Relaxed surfaces of ZrLuIn5Hg (P4/mmm)

Miller indices refer to the conventional cell with roughly a = 4.5 Å, c = 8.9 Å. A slab's termination, or an adsorbate's site, needn't be the most stable one. Unless it was free, the lattice is the bulk crystal's, which may come from another functional.

A (112) slab (4 Hg, 20 In, 4 Lu and 4 Zr atoms), relaxed in r2SCAN:
32
Lattice="6.3459 0 0 0 11.0142 0 0 0 23.033" pbc="T T F"
In 1.586 0.764 7.354
In 4.76 0.764 7.354
In 1.593 6.39 7.377
In 4.753 6.39 7.377
In 0 9.054 7.449
Hg 3.173 3.645 7.517
Lu 0 3.568 7.735
Zr 3.173 9.094 7.849
Lu 3.173 1.885 10.147
Hg 0 1.783 10.217
In 1.576 4.661 10.171
In 4.77 4.661 10.171
In 3.173 7.302 10.173
In 1.555 10.1 10.2
In 4.791 10.1 10.2
Zr 0 7.363 10.357
Zr 3.173 5.525 12.676
Hg 3.173 0.091 12.816
In 1.618 2.788 12.833
In 4.728 2.788 12.833
In 0 5.586 12.86
In 1.597 8.227 12.862
In 4.749 8.227 12.862
Lu 0 11.002 12.886
Zr 0 3.794 15.184
Lu 3.173 9.319 15.298
Hg 0 9.243 15.516
In 3.173 3.834 15.584
In 1.587 1.11 15.679
In 4.759 1.11 15.679
In 1.58 6.498 15.656
In 4.766 6.498 15.656

A (113) slab (10 Hg, 50 In, 10 Lu and 10 Zr atoms), relaxed in r2SCAN:
80
Lattice="6.3459 0 0 0 26.203 0 0 0 26.1409" pbc="T T F"
Hg 3.173 3.117 7.506
Lu 0 3.188 7.774
In 1.616 5.901 8.045
In 4.73 5.901 8.045
In 1.61 18.981 8.112
In 4.735 18.981 8.112
In 3.173 21.573 8.545
In 0 8.429 8.645
In 1.604 24.213 8.946
In 4.742 24.213 8.946
Zr 3.173 8.438 9.049
In 1.574 11.133 8.974
In 4.772 11.133 8.974
Zr 0 21.517 8.986
Hg 0 0.596 9.195
Lu 3.173 0.835 9.602
Hg 3.173 13.884 9.704
Lu 0 13.793 9.874
In 1.602 16.548 10.056
In 4.744 16.548 10.056
In 1.601 3.588 10.341
In 4.745 3.588 10.341
In 0 19.164 10.899
In 3.173 6.173 10.991
Zr 3.173 19.256 11.028
Zr 0 6.222 11.152
In 1.56 8.911 11.532
In 4.786 8.911 11.532
In 1.623 21.962 11.451
In 4.722 21.962 11.451
Hg 3.173 24.683 11.801
Lu 3.173 11.629 11.928
Lu 0 24.671 11.876
Hg 0 11.565 11.962
In 1.571 1.184 12.332
In 4.775 1.184 12.332
In 1.591 14.362 12.488
In 4.755 14.362 12.488
In 0 3.88 13.07
Zr 3.173 3.88 13.07
Zr 0 16.982 13.07
In 3.173 16.982 13.07
In 1.591 19.602 13.653
In 4.755 19.602 13.653
In 1.571 6.577 13.809
In 4.775 6.577 13.809
Lu 3.173 22.335 14.213
Hg 0 22.399 14.179
Lu 0 9.293 14.265
Hg 3.173 9.281 14.34
In 1.56 25.052 14.609
In 4.786 25.052 14.609
In 1.623 12.002 14.69
In 4.722 12.002 14.69
Zr 0 1.539 14.989
Zr 3.173 14.708 15.113
In 3.173 1.588 15.15
In 0 14.8 15.242
In 1.601 4.173 15.8
In 4.745 4.173 15.8
In 1.602 17.416 16.084
In 4.744 17.416 16.084
Lu 0 20.171 16.267
Hg 3.173 20.08 16.437
Lu 3.173 6.926 16.539
Hg 0 7.165 16.946
Zr 3.173 25.526 17.092
In 1.604 9.75 17.195
In 4.742 9.75 17.195
Zr 0 12.447 17.155
In 1.574 22.831 17.167
In 4.772 22.831 17.167
In 0 25.535 17.496
In 3.173 12.391 17.596
In 1.61 14.983 18.029
In 4.735 14.983 18.029
In 1.616 1.86 18.096
In 4.73 1.86 18.096
Lu 0 4.573 18.367
Hg 3.173 4.644 18.635

A (001) slab (2 Hg, 10 In, 2 Lu and 2 Zr atoms), relaxed in r2SCAN with the first 8 atoms held:
16
Lattice="4.4872 0 0 0 4.4872 0 0 0 30.9829" pbc="T T F"
In 2.244 0 12.099
In 0 2.244 12.099
Lu 0 0 14.361
Hg 2.244 2.244 14.361
In 2.244 0 16.622
In 0 2.244 16.622
Zr 0 0 18.862
In 2.244 2.244 18.862
In 2.244 0 7.464
In 0 2.244 7.464
In 2.244 2.244 9.761
Zr 0 0 9.971
In 2.244 0 21.151
In 0 2.244 21.151
Lu 0 0 23.33
Hg 2.244 2.244 23.576

A (111) slab (8 Hg, 40 In, 8 Lu and 8 Zr atoms), relaxed in r2SCAN:
64
Lattice="6.3459 0 0 0 19.0902 0 0 0 27.21" pbc="T T F"
Hg 0 2.979 7.554
Lu 3.173 2.955 7.879
In 1.573 0.297 8.196
In 4.773 0.297 8.196
In 1.635 9.812 8.286
In 4.711 9.812 8.286
In 0 7.309 8.853
In 3.173 16.89 8.966
Zr 3.173 7.376 9.362
Zr 0 17.02 9.407
Hg 0 11.886 9.515
In 1.553 4.814 9.744
In 4.793 4.814 9.744
In 1.596 14.383 9.662
In 4.75 14.383 9.662
Lu 3.173 11.704 10.515
Lu 0 2.128 10.675
Hg 3.173 2.057 10.671
In 1.518 9.034 11.304
In 4.828 9.034 11.304
In 1.629 18.551 11.415
In 4.717 18.551 11.415
Zr 0 6.333 12.132
In 3.173 6.379 12.137
In 0 15.933 12.153
Zr 3.173 15.955 12.241
In 1.573 13.297 12.698
In 4.773 13.297 12.698
In 1.605 3.744 12.867
In 4.741 3.744 12.867
Hg 3.173 10.628 13.518
Lu 0 10.667 13.497
Lu 3.173 1.041 13.713
Hg 0 1.079 13.692
In 1.568 7.964 14.343
In 4.778 7.964 14.343
In 1.6 17.501 14.512
In 4.746 17.501 14.512
Zr 0 14.843 14.969
In 0 5.328 15.073
Zr 3.173 5.374 15.078
In 3.173 14.864 15.057
In 1.544 12.247 15.795
In 4.802 12.247 15.795
In 1.655 2.674 15.906
In 4.691 2.674 15.906
Lu 3.173 9.579 16.535
Hg 0 9.65 16.539
Lu 0 0.004 16.695
In 1.62 6.893 17.466
In 4.726 6.893 17.466
In 1.577 16.414 17.548
In 4.769 16.414 17.548
Hg 3.173 18.912 17.695
Zr 0 4.331 17.848
Zr 3.173 13.778 17.803
In 0 13.907 18.244
In 3.173 4.399 18.357
In 1.538 1.895 18.924
In 4.808 1.895 18.924
In 1.6 11.41 19.014
In 4.746 11.41 19.014
Lu 0 8.753 19.331
Hg 3.173 8.728 19.656
